Relaxed structures from a DFT study of interstitial O at the extrinsic stacking fault on (111) in Cu (Fm-3m)

They can include metastable forms and reference structures, such as a clean host or a free molecule. Learned potentials proposed many of the starting structures, and made any amorphous part.

A guest at one site (Cu156O), relaxed in r2SCAN:
157
Lattice="7.5852 -4.3793 0 0 8.7586 0 0 0 26.8477" pbc="T T T"
Cu 5.057 -2.918 2.052
Cu 7.584 -2.918 2.053
Cu 1.264 -0.73 2.053
Cu 3.793 -0.729 2.051
Cu 6.32 -0.729 2.052
Cu 2.529 1.461 2.053
Cu 5.057 1.461 2.052
Cu 3.793 3.65 2.052
Cu 6.32 3.65 2.051
Cu 1.264 3.651 2.051
Cu 0 5.839 2.052
Cu 2.528 5.839 2.052
Cu 6.321 -3.649 4.108
Cu 2.529 -1.459 4.108
Cu 5.057 -1.459 4.11
Cu 1.264 0.731 4.107
Cu 3.793 0.73 4.108
Cu 6.321 0.731 4.107
Cu 0 2.921 4.108
Cu 2.528 2.921 4.108
Cu 5.057 2.92 4.11
Cu 1.264 5.11 4.11
Cu 3.793 5.11 4.107
Cu 0 7.3 4.108
Cu 3.792 -2.19 6.166
Cu 6.321 -2.189 6.165
Cu 0 0.001 6.165
Cu 2.528 0.001 6.165
Cu 5.057 0.002 6.166
Cu 7.584 0 6.166
Cu 1.264 2.19 6.165
Cu 3.792 2.19 6.165
Cu 6.322 2.189 6.166
Cu 2.53 4.38 6.166
Cu 5.057 4.381 6.166
Cu 1.264 6.57 6.165
Cu 5.054 -2.916 8.222
Cu 7.582 -2.917 8.22
Cu 3.793 -0.729 8.22
Cu 6.317 -0.728 8.222
Cu 2.531 1.462 8.22
Cu 5.06 1.463 8.222
Cu 6.32 3.65 8.22
Cu 1.264 3.651 8.22
Cu 3.797 3.651 8.222
Cu 0.001 5.836 8.222
Cu 2.527 5.836 8.222
Cu 1.264 8.026 8.22
Cu 2.542 -1.467 10.278
Cu 5.06 -1.461 10.294
Cu 1.264 0.731 10.263
Cu 3.806 0.722 10.278
Cu 6.321 0.731 10.291
Cu 0 2.936 10.278
Cu 2.528 2.936 10.278
Cu 5.053 2.918 10.294
Cu 7.571 2.913 10.278
Cu 1.264 5.114 10.294
Cu 3.793 5.11 10.291
Cu 6.307 5.102 10.278
Cu 7.486 -2.862 12.278
Cu 2.627 1.518 12.278
Cu 1.264 7.915 12.278
Cu 3.812 -0.74 12.372
Cu 6.316 -0.715 12.373
Cu 7.575 1.449 12.373
Cu 5.072 1.457 12.373
Cu 6.302 3.639 12.372
Cu 1.264 3.672 12.372
Cu 3.797 3.665 12.373
Cu 2.539 5.828 12.373
Cu 5.042 5.837 12.373
O 1.264 0.731 13.473
Cu 6.307 -2.181 14.465
Cu 5.084 -0.005 14.461
Cu 7.577 0.027 14.461
Cu 3.807 2.198 14.465
Cu 6.302 2.17 14.461
Cu 2.537 4.407 14.461
Cu 5.029 4.374 14.461
Cu 3.812 6.549 14.461
Cu 1.264 6.553 14.465
Cu 2.657 -0.073 14.585
Cu 1.264 2.338 14.585
Cu 7.457 4.306 14.585
Cu 6.338 -0.733 16.54
Cu 5.045 1.448 16.54
Cu 7.58 1.477 16.54
Cu 3.776 3.646 16.54
Cu 5.068 5.827 16.54
Cu 2.533 5.856 16.54
Cu 7.581 -2.916 16.581
Cu 3.821 -0.746 16.574
Cu 2.533 1.463 16.581
Cu 6.292 3.633 16.574
Cu 1.264 3.683 16.574
Cu 1.264 8.024 16.581
Cu 2.534 -1.459 18.623
Cu 5.067 -1.465 18.607
Cu 1.264 0.731 18.628
Cu 3.795 0.726 18.623
Cu 6.321 0.731 18.596
Cu 0.003 2.925 18.623
Cu 2.525 2.925 18.623
Cu 5.047 2.914 18.607
Cu 7.58 2.921 18.623
Cu 1.264 5.121 18.607
Cu 3.793 5.11 18.596
Cu 6.319 5.105 18.623
Cu 7.584 -4.379 20.679
Cu 3.797 -2.192 20.669
Cu 6.322 -2.19 20.673
Cu 2.529 0 20.679
Cu 5.061 -0.001 20.669
Cu 1.264 2.191 20.679
Cu 3.791 2.19 20.673
Cu 6.317 2.188 20.669
Cu 0 4.385 20.669
Cu 2.529 4.385 20.669
Cu 5.052 4.378 20.669
Cu 1.264 6.571 20.673
Cu 5.058 -2.92 22.729
Cu 1.264 -0.73 22.731
Cu 3.795 -0.731 22.728
Cu 6.323 -0.73 22.729
Cu 0 1.461 22.731
Cu 2.529 1.461 22.731
Cu 5.056 1.459 22.729
Cu 3.791 3.65 22.729
Cu 6.319 3.649 22.728
Cu 1.264 3.653 22.728
Cu -0.001 5.841 22.729
Cu 2.529 5.841 22.729
Cu 6.321 -3.65 24.786
Cu 2.529 -1.458 24.786
Cu 5.057 -1.459 24.787
Cu 1.264 0.731 24.786
Cu 3.792 0.73 24.786
Cu 6.321 0.731 24.785
Cu 0.001 2.921 24.786
Cu 2.527 2.921 24.786
Cu 5.056 2.92 24.787
Cu 7.584 2.921 24.786
Cu 1.264 5.111 24.787
Cu 3.793 5.11 24.785
Cu 3.792 -2.189 26.843
Cu 6.321 -2.189 26.842
Cu 0 0.001 26.844
Cu 2.528 0.001 26.844
Cu 5.057 0.001 26.843
Cu 1.264 2.19 26.844
Cu 3.793 2.19 26.842
Cu 6.321 2.19 26.843
Cu 0 4.38 26.843
Cu 2.529 4.38 26.843
Cu 5.057 4.38 26.843
Cu 1.264 6.57 26.842

A guest at one site (Cu156O), relaxed in r2SCAN:
157
Lattice="7.5852 -4.3793 0 0 8.7586 0 0 0 26.8477" pbc="T T T"
Cu 5.057 -2.92 2.045
Cu 1.265 -0.728 2.044
Cu 3.793 -0.728 2.044
Cu 6.323 -0.731 2.047
Cu 0.002 1.459 2.044
Cu 2.529 1.459 2.045
Cu 5.055 1.459 2.044
Cu 1.266 3.648 2.044
Cu 3.792 3.648 2.044
Cu 6.32 3.648 2.047
Cu 0 5.839 2.045
Cu 2.529 5.841 2.047
Cu 6.324 -3.649 4.1
Cu 2.529 -1.454 4.107
Cu 5.056 -1.458 4.1
Cu 1.266 0.731 4.109
Cu 3.791 0.731 4.109
Cu 6.319 0.73 4.1
Cu 0.006 2.916 4.107
Cu 2.529 2.917 4.109
Cu 5.052 2.916 4.107
Cu 1.265 5.107 4.1
Cu 3.792 5.107 4.1
Cu 0.002 7.3 4.1
Cu 6.318 -2.186 6.154
Cu 0.001 0 6.163
Cu 2.529 0.003 6.182
Cu 5.057 0 6.163
Cu 7.581 0 6.154
Cu 1.267 2.188 6.182
Cu 3.79 2.188 6.182
Cu 6.325 2.193 6.154
Cu 2.529 4.379 6.163
Cu 5.062 4.38 6.154
Cu 1.266 6.564 6.154
Cu 3.791 6.564 6.154
Cu 5.057 -2.92 8.206
Cu 7.555 -2.915 8.215
Cu 3.804 -0.759 8.215
Cu 6.322 -0.73 8.227
Cu 2.529 1.459 8.243
Cu 5.088 1.464 8.215
Cu 6.321 3.649 8.227
Cu 1.245 3.673 8.215
Cu 3.812 3.673 8.215
Cu 0 5.839 8.206
Cu 2.529 5.839 8.227
Cu 1.254 8 8.215
Cu 5.147 -1.531 10.317
Cu 2.529 -1.443 10.317
Cu 0.929 0.536 10.315
Cu 4.129 0.536 10.315
Cu 6.428 0.687 10.317
O 2.529 1.459 10.332
Cu 7.495 2.848 10.317
Cu 0.015 2.91 10.317
Cu 5.042 2.91 10.317
Cu 2.529 3.307 10.315
Cu 6.214 5.066 10.317
Cu 1.248 5.223 10.317
Cu 3.81 5.223 10.317
Cu 5.057 -2.92 12.427
Cu 7.555 -2.916 12.418
Cu 3.805 -0.759 12.418
Cu 6.322 -0.731 12.406
Cu 2.529 1.459 12.397
Cu 5.088 1.463 12.418
Cu 6.321 3.649 12.406
Cu 1.246 3.674 12.418
Cu 3.812 3.674 12.418
Cu 0 5.839 12.427
Cu 2.529 5.84 12.406
Cu 1.253 8 12.418
Cu 6.318 -2.186 14.484
Cu 0.001 0 14.474
Cu 2.529 0.002 14.456
Cu 5.057 0 14.474
Cu 7.58 0.001 14.484
Cu 1.267 2.188 14.456
Cu 3.791 2.188 14.456
Cu 6.325 2.194 14.484
Cu 2.529 4.378 14.474
Cu 5.063 4.38 14.484
Cu 1.267 6.563 14.484
Cu 3.791 6.563 14.484
Cu 5.057 -2.92 16.547
Cu 1.268 -0.728 16.535
Cu 3.79 -0.728 16.535
Cu 6.318 -0.728 16.543
Cu 0.004 1.461 16.535
Cu 2.529 1.459 16.531
Cu 5.054 1.461 16.535
Cu 1.265 3.645 16.535
Cu 3.793 3.645 16.535
Cu 6.324 3.651 16.543
Cu 0 5.839 16.547
Cu 2.529 5.835 16.543
Cu 6.324 -3.649 18.598
Cu 2.529 -1.46 18.597
Cu 5.055 -1.459 18.598
Cu 1.265 0.73 18.595
Cu 3.792 0.73 18.595
Cu 6.319 0.73 18.598
Cu 0.001 2.919 18.597
Cu 2.529 2.918 18.595
Cu 5.057 2.919 18.597
Cu 1.265 5.107 18.598
Cu 3.793 5.107 18.598
Cu 0.002 7.3 18.598
Cu 6.321 -2.189 20.656
Cu 0.001 0 20.657
Cu 2.529 0 20.656
Cu 5.057 0 20.657
Cu 1.265 2.189 20.656
Cu 3.793 2.189 20.656
Cu 6.322 2.19 20.656
Cu 0 4.379 20.656
Cu 2.529 4.378 20.657
Cu 5.058 4.379 20.656
Cu 1.265 6.568 20.656
Cu 3.792 6.568 20.656
Cu 5.057 -2.92 22.715
Cu 1.265 -0.731 22.715
Cu 3.792 -0.731 22.715
Cu 6.321 -0.73 22.715
Cu 0 1.461 22.715
Cu 2.529 1.459 22.716
Cu 5.058 1.461 22.715
Cu 1.263 3.649 22.715
Cu 3.794 3.649 22.715
Cu 6.322 3.649 22.715
Cu 0 5.839 22.715
Cu 2.529 5.838 22.715
Cu 6.321 -3.65 24.774
Cu 5.057 -1.46 24.774
Cu 1.263 0.729 24.774
Cu 3.794 0.729 24.774
Cu 6.321 0.729 24.774
Cu 0 2.92 24.775
Cu 2.529 2.92 24.774
Cu 5.058 2.92 24.775
Cu 1.265 5.109 24.774
Cu 3.793 5.109 24.774
Cu 0 7.299 24.774
Cu 2.529 7.297 24.775
Cu 3.793 -2.19 26.834
Cu 6.321 -2.19 26.834
Cu 2.529 0 26.832
Cu 5.058 -0.001 26.834
Cu 1.265 2.189 26.832
Cu 3.793 2.189 26.832
Cu 6.321 2.189 26.834
Cu 0 4.379 26.834
Cu 2.529 4.38 26.834
Cu 5.057 4.379 26.834
Cu 1.265 6.569 26.834
Cu 0 8.758 26.834

A guest at one site (Cu156O), relaxed in r2SCAN:
157
Lattice="7.5852 -4.3793 0 0 8.7586 0 0 0 26.8477" pbc="T T T"
Cu 7.584 -2.92 2.036
Cu 3.791 -0.73 2.041
Cu 6.319 -0.73 2.044
Cu 2.53 1.46 2.036
Cu 5.059 1.459 2.044
Cu 1.264 3.646 2.041
Cu 3.795 3.65 2.044
Cu 6.323 3.649 2.041
Cu 0 5.836 2.044
Cu 2.529 5.836 2.044
Cu 5.055 5.839 2.044
Cu 1.264 8.025 2.036
Cu 6.319 -3.647 4.092
Cu 5.048 -1.456 4.099
Cu 7.581 -1.461 4.092
Cu 1.264 0.729 4.083
Cu 3.795 0.732 4.092
Cu 6.321 0.729 4.11
Cu 2.533 2.919 4.092
Cu 5.066 2.923 4.099
Cu 1.264 5.098 4.099
Cu 3.793 5.108 4.11
Cu 0.002 7.294 4.092
Cu 2.527 7.294 4.092
Cu 6.304 -2.181 6.138
Cu 2.531 -0.003 6.129
Cu 1.264 2.192 6.129
Cu 3.81 2.198 6.138
Cu 7.583 4.376 6.129
Cu 1.264 6.548 6.138
Cu 5.048 0.006 6.168
Cu 7.584 -0.012 6.168
Cu 6.332 2.192 6.168
Cu 2.53 4.367 6.168
Cu 5.066 4.385 6.168
Cu 3.782 6.572 6.168
Cu 7.545 -2.897 8.144
Cu 2.569 1.482 8.144
Cu 1.264 7.981 8.144
Cu 5.042 -2.906 8.223
Cu 3.774 -0.72 8.236
Cu 6.301 -0.726 8.223
Cu 5.072 1.473 8.223
Cu 1.264 3.627 8.236
Cu 3.813 3.654 8.223
Cu 6.34 3.659 8.236
Cu 0.005 5.818 8.223
Cu 2.523 5.818 8.223
Cu 1.264 0.729 9.965
Cu 5.041 -1.452 10.313
Cu 7.558 -1.442 10.289
Cu 3.823 0.743 10.289
Cu 6.321 0.729 10.302
Cu 2.556 2.937 10.289
Cu 5.073 2.928 10.313
Cu 7.583 2.885 10.289
Cu 1.264 5.089 10.313
Cu 3.793 5.108 10.302
Cu 6.291 5.122 10.289
Cu 2.531 7.265 10.289
O 1.264 0.729 11.808
Cu 3.791 -0.73 12.403
Cu 6.275 -0.692 12.397
Cu 7.574 1.399 12.397
Cu 5.114 1.479 12.397
Cu 1.264 3.646 12.403
Cu 6.323 3.649 12.403
Cu 3.839 3.687 12.397
Cu 2.539 5.779 12.397
Cu 5 5.858 12.397
Cu 7.367 -2.795 12.513
Cu 2.747 1.585 12.513
Cu 1.264 7.775 12.513
Cu 6.272 -2.163 14.535
Cu 2.536 -0.005 14.517
Cu 5.043 0.018 14.482
Cu 7.575 -0.023 14.482
Cu 1.264 2.197 14.517
Cu 3.842 2.217 14.535
Cu 6.345 2.191 14.482
Cu 2.539 4.356 14.482
Cu 5.071 4.398 14.482
Cu 7.578 4.374 14.517
Cu 1.264 6.511 14.535
Cu 3.769 6.57 14.482
Cu 7.582 -2.919 16.555
Cu 3.8 -0.735 16.557
Cu 6.316 -0.724 16.567
Cu 2.532 1.46 16.555
Cu 5.066 1.459 16.567
Cu 7.582 1.45 16.567
Cu 6.314 3.644 16.557
Cu 1.264 3.657 16.557
Cu 3.798 3.656 16.567
Cu 2.532 5.83 16.567
Cu 5.048 5.839 16.567
Cu 1.264 8.024 16.555
Cu 2.529 -1.46 18.611
Cu 5.056 -1.46 18.62
Cu 1.264 0.729 18.608
Cu 3.792 0.728 18.611
Cu 6.321 0.729 18.624
Cu 0.001 2.918 18.611
Cu 2.528 2.918 18.611
Cu 5.058 2.919 18.62
Cu 1.264 5.107 18.62
Cu 3.793 5.108 18.624
Cu 6.322 5.108 18.611
Cu 0 7.299 18.611
Cu 3.791 -2.189 20.672
Cu 6.321 -2.191 20.668
Cu 0.001 -0.001 20.667
Cu 2.528 -0.001 20.667
Cu 5.055 -0.001 20.672
Cu 1.264 2.187 20.667
Cu 3.793 2.188 20.668
Cu 6.323 2.19 20.672
Cu 0.001 4.376 20.672
Cu 2.528 4.376 20.672
Cu 5.059 4.379 20.672
Cu 1.264 6.568 20.668
Cu 5.057 -2.92 22.725
Cu 3.792 -0.73 22.725
Cu 6.32 -0.731 22.725
Cu 0 1.459 22.723
Cu 2.529 1.459 22.723
Cu 5.057 1.459 22.725
Cu 1.264 3.647 22.725
Cu 3.794 3.648 22.725
Cu 6.322 3.649 22.725
Cu 0.001 5.837 22.725
Cu 2.528 5.837 22.725
Cu 1.264 8.027 22.723
Cu 6.321 -3.65 24.779
Cu 5.056 -1.46 24.779
Cu 7.584 -1.461 24.779
Cu 1.264 0.729 24.779
Cu 3.793 0.73 24.779
Cu 6.321 0.729 24.78
Cu 2.53 2.918 24.779
Cu 5.058 2.919 24.779
Cu 1.264 5.106 24.779
Cu 3.793 5.108 24.78
Cu 0.001 7.297 24.779
Cu 2.528 7.297 24.779
Cu 6.32 -2.19 26.835
Cu 2.53 -0.002 26.832
Cu 5.057 -0.001 26.835
Cu 1.264 2.19 26.832
Cu 3.794 2.189 26.835
Cu 6.321 2.189 26.835
Cu 0 4.378 26.835
Cu 2.529 4.378 26.835
Cu 5.057 4.378 26.835
Cu 7.584 4.378 26.832
Cu 1.264 6.566 26.835
Cu 3.793 6.568 26.835

A guest at one site (Cu156O), relaxed in r2SCAN:
157
Lattice="7.5852 -4.3793 0 0 8.7586 0 0 0 26.8477" pbc="T T T"
Cu 3.792 -0.729 2.039
Cu 6.32 -0.733 2.039
Cu 0 1.458 2.033
Cu 2.531 1.46 2.038
Cu 5.059 1.458 2.039
Cu 1.266 3.647 2.039
Cu 6.322 3.648 2.033
Cu 3.793 3.65 2.039
Cu 0 5.835 2.038
Cu 2.527 5.837 2.039
Cu 5.055 5.839 2.038
Cu 1.264 8.028 2.033
Cu 5.051 -1.459 4.098
Cu 1.267 0.73 4.086
Cu 3.797 0.732 4.098
Cu 6.322 0.723 4.098
Cu 0 2.917 4.093
Cu 2.534 2.92 4.098
Cu 5.058 2.919 4.093
Cu 1.263 5.102 4.098
Cu 3.788 5.112 4.098
Cu 6.318 5.11 4.086
Cu 0 7.294 4.086
Cu 2.527 7.298 4.093
Cu 6.306 -2.184 6.145
Cu 2.542 0.009 6.145
Cu 1.28 2.195 6.145
Cu 6.323 2.172 6.145
Cu 5.044 4.388 6.145
Cu 1.262 6.551 6.145
Cu 0 8.757 6.129
Cu 5.057 -0.001 6.161
Cu 3.799 2.192 6.164
Cu 0 4.371 6.164
Cu 2.529 4.378 6.161
Cu 3.786 6.571 6.164
Cu 0 1.572 8.14
Cu 6.223 3.591 8.14
Cu 1.363 7.971 8.14
Cu 3.807 -0.727 8.238
Cu 6.311 -0.721 8.238
Cu 5.053 1.444 8.238
Cu 2.549 1.47 8.234
Cu 1.275 3.659 8.238
Cu 3.778 3.652 8.238
Cu 0 5.815 8.234
Cu 2.532 5.824 8.238
Cu 5.037 5.849 8.234
O 0 8.757 9.341
Cu 5.038 -1.44 10.327
Cu 3.82 0.735 10.327
Cu 6.313 0.702 10.327
Cu 0 2.934 10.332
Cu 2.548 2.939 10.327
Cu 5.043 2.911 10.332
Cu 1.273 5.081 10.327
Cu 3.765 5.114 10.327
Cu 2.542 7.29 10.332
Cu 1.394 0.803 10.449
Cu 6.192 5.183 10.449
Cu 0 7.148 10.449
Cu 3.781 -0.719 12.405
Cu 6.316 -0.747 12.405
Cu 0 1.464 12.444
Cu 2.557 1.475 12.44
Cu 5.074 1.462 12.405
Cu 1.27 3.632 12.405
Cu 6.316 3.645 12.444
Cu 3.804 3.661 12.405
Cu 0 5.805 12.44
Cu 2.512 5.841 12.405
Cu 5.029 5.854 12.44
Cu 1.269 8.025 12.444
Cu 6.317 -2.191 14.492
Cu 2.531 0.002 14.492
Cu 5.057 -0.001 14.466
Cu 1.269 2.189 14.492
Cu 3.8 2.193 14.477
Cu 6.323 2.185 14.492
Cu 0 4.369 14.477
Cu 2.529 4.378 14.466
Cu 5.055 4.382 14.492
Cu 1.263 6.564 14.492
Cu 3.785 6.572 14.477
Cu 0 8.757 14.495
Cu 3.796 -0.731 16.544
Cu 6.32 -0.729 16.544
Cu 2.529 1.459 16.548
Cu 5.055 1.456 16.544
Cu 3.79 3.648 16.544
Cu 1.266 3.651 16.544
Cu 0 5.837 16.548
Cu 2.53 5.835 16.544
Cu 5.057 5.838 16.548
Cu 0 1.46 16.55
Cu 6.32 3.647 16.55
Cu 1.266 8.027 16.55
Cu 5.058 -1.461 18.603
Cu 1.265 0.729 18.602
Cu 3.792 0.728 18.603
Cu 6.321 0.729 18.603
Cu 0 2.919 18.601
Cu 2.528 2.918 18.603
Cu 5.056 2.918 18.601
Cu 1.265 5.109 18.603
Cu 3.793 5.107 18.603
Cu 6.321 5.108 18.602
Cu 0 7.297 18.602
Cu 2.529 7.297 18.601
Cu 6.321 -2.191 20.659
Cu 2.528 -0.001 20.659
Cu 5.057 -0.001 20.66
Cu 1.264 2.188 20.659
Cu 3.793 2.189 20.66
Cu 6.321 2.189 20.659
Cu 0 4.378 20.66
Cu 2.529 4.378 20.66
Cu 5.057 4.378 20.659
Cu 1.264 6.568 20.659
Cu 3.792 6.568 20.66
Cu 0 8.757 20.656
Cu 3.792 -0.73 22.715
Cu 6.321 -0.732 22.715
Cu 0 1.458 22.714
Cu 2.529 1.459 22.715
Cu 5.058 1.459 22.715
Cu 1.265 3.647 22.715
Cu 3.793 3.649 22.715
Cu 6.321 3.648 22.714
Cu 0 5.837 22.715
Cu 2.527 5.838 22.715
Cu 5.056 5.838 22.715
Cu 1.264 8.028 22.714
Cu 5.056 -1.461 24.772
Cu 1.265 0.729 24.771
Cu 3.793 0.73 24.772
Cu 6.322 0.728 24.772
Cu 0 2.918 24.771
Cu 2.53 2.918 24.772
Cu 5.057 2.919 24.771
Cu 1.263 5.107 24.772
Cu 3.792 5.109 24.772
Cu 6.321 5.108 24.771
Cu 0 7.297 24.771
Cu 2.528 7.298 24.771
Cu 6.32 -2.191 26.827
Cu 2.529 -0.001 26.827
Cu 5.057 -0.001 26.827
Cu 1.265 2.189 26.827
Cu 3.794 2.189 26.83
Cu 6.321 2.188 26.827
Cu 0 4.376 26.83
Cu 2.529 4.378 26.827
Cu 5.057 4.379 26.827
Cu 1.264 6.567 26.827
Cu 3.791 6.569 26.83
Cu 0 8.757 26.825

A guest at one site (Cu156O), relaxed in r2SCAN:
157
Lattice="7.5852 -4.3793 0 0 8.7586 0 0 0 26.8477" pbc="T T T"
O 1.264 0.729 1.027
Cu 3.811 -0.741 2.076
Cu 6.312 -0.713 2.071
Cu 7.574 1.443 2.071
Cu 5.077 1.458 2.071
Cu 6.302 3.638 2.076
Cu 1.264 3.671 2.076
Cu 3.802 3.667 2.071
Cu 2.539 5.822 2.071
Cu 5.037 5.837 2.071
Cu 7.471 -2.854 2.177
Cu 2.642 1.525 2.177
Cu 1.264 7.897 2.177
Cu 5.064 -1.465 4.148
Cu 5.049 2.915 4.148
Cu 1.264 5.117 4.148
Cu 2.546 -1.468 4.17
Cu 1.264 0.729 4.185
Cu 3.808 0.718 4.17
Cu 6.321 0.729 4.152
Cu 0.002 2.938 4.17
Cu 2.526 2.938 4.17
Cu 7.568 2.911 4.17
Cu 3.793 5.109 4.152
Cu 6.305 5.098 4.17
Cu 3.799 -2.193 6.216
Cu 6.323 -2.191 6.22
Cu 2.532 -0.002 6.227
Cu 5.062 -0.005 6.216
Cu 1.264 2.193 6.227
Cu 3.791 2.188 6.22
Cu 6.314 2.187 6.216
Cu 0.001 4.386 6.216
Cu 2.527 4.386 6.216
Cu 5.051 4.374 6.216
Cu 7.582 4.377 6.227
Cu 1.264 6.571 6.22
Cu 1.264 -0.729 8.278
Cu 3.795 -0.732 8.274
Cu 6.323 -0.73 8.273
Cu 0.001 1.459 8.278
Cu 2.528 1.459 8.278
Cu 5.056 1.457 8.273
Cu 7.584 1.461 8.273
Cu 3.79 3.649 8.273
Cu 6.319 3.648 8.274
Cu 1.264 3.652 8.274
Cu 2.53 5.84 8.273
Cu 5.058 5.836 8.273
Cu 6.321 -3.65 10.337
Cu 2.529 -1.46 10.337
Cu 5.058 -1.461 10.333
Cu 1.264 0.729 10.339
Cu 3.793 0.729 10.337
Cu 6.321 0.729 10.336
Cu 0 2.919 10.337
Cu 2.528 2.919 10.337
Cu 5.056 2.918 10.333
Cu 1.264 5.11 10.333
Cu 3.793 5.109 10.336
Cu 0 7.298 10.337
Cu 5.056 -2.919 12.396
Cu 7.584 -2.919 12.396
Cu 3.793 -0.731 12.395
Cu 6.32 -0.73 12.396
Cu 2.529 1.46 12.396
Cu 5.057 1.46 12.396
Cu 1.264 3.65 12.395
Cu 3.793 3.649 12.396
Cu 6.32 3.649 12.395
Cu 0 5.838 12.396
Cu 2.528 5.838 12.396
Cu 1.264 8.027 12.396
Cu 6.321 -2.19 14.455
Cu 0 -0.001 14.455
Cu 2.528 -0.001 14.455
Cu 5.056 0 14.455
Cu 1.264 2.189 14.455
Cu 3.793 2.189 14.455
Cu 6.322 2.189 14.455
Cu 0 4.378 14.455
Cu 2.529 4.378 14.455
Cu 5.057 4.38 14.455
Cu 1.264 6.568 14.455
Cu 3.792 6.568 14.455
Cu 5.056 -2.919 16.516
Cu 3.793 -0.73 16.516
Cu 6.32 -0.731 16.516
Cu -0.001 1.46 16.515
Cu 2.529 1.46 16.515
Cu 5.057 1.461 16.516
Cu 1.264 3.649 16.516
Cu 3.794 3.649 16.516
Cu 6.321 3.649 16.516
Cu 0.001 5.838 16.516
Cu 2.528 5.838 16.516
Cu 1.264 8.027 16.515
Cu 6.321 -3.65 18.57
Cu 5.056 -1.46 18.573
Cu 1.264 0.729 18.568
Cu 3.793 0.73 18.57
Cu 6.321 0.729 18.57
Cu 0 2.919 18.57
Cu 2.529 2.919 18.57
Cu 5.058 2.92 18.573
Cu 1.264 5.107 18.573
Cu 3.793 5.109 18.57
Cu 0 7.298 18.57
Cu 2.528 7.298 18.57
Cu 6.319 -2.189 20.627
Cu 0.001 0 20.623
Cu 2.528 0 20.623
Cu 5.056 0.002 20.628
Cu 7.584 -0.002 20.628
Cu 1.264 2.188 20.623
Cu 3.795 2.191 20.627
Cu 6.323 2.189 20.628
Cu 2.53 4.377 20.628
Cu 5.058 4.381 20.628
Cu 1.264 6.566 20.627
Cu 3.79 6.568 20.628
Cu 5.051 -2.915 22.686
Cu 7.582 -2.918 22.675
Cu 3.791 -0.729 22.683
Cu 6.314 -0.728 22.686
Cu 2.532 1.461 22.675
Cu 5.062 1.464 22.686
Cu 1.264 3.647 22.683
Cu 3.799 3.651 22.686
Cu 6.323 3.65 22.683
Cu 0.001 5.832 22.686
Cu 2.527 5.832 22.686
Cu 1.264 8.025 22.675
Cu 6.305 -3.639 24.732
Cu 7.568 -1.452 24.732
Cu 1.264 0.729 24.717
Cu 3.808 0.741 24.732
Cu 2.546 2.927 24.732
Cu 0.002 7.279 24.732
Cu 2.527 7.279 24.732
Cu 5.049 -1.456 24.754
Cu 6.321 0.729 24.75
Cu 5.064 2.923 24.754
Cu 1.264 5.1 24.754
Cu 3.793 5.109 24.75
Cu 2.643 -0.066 26.725
Cu 1.264 2.321 26.725
Cu 7.471 4.313 26.725
Cu 6.302 -2.179 26.826
Cu 5.077 0.001 26.832
Cu 7.574 0.016 26.832
Cu 3.811 2.2 26.826
Cu 6.312 2.171 26.832
Cu 2.539 4.396 26.832
Cu 5.037 4.38 26.832
Cu 1.264 6.547 26.826
Cu 3.802 6.551 26.832
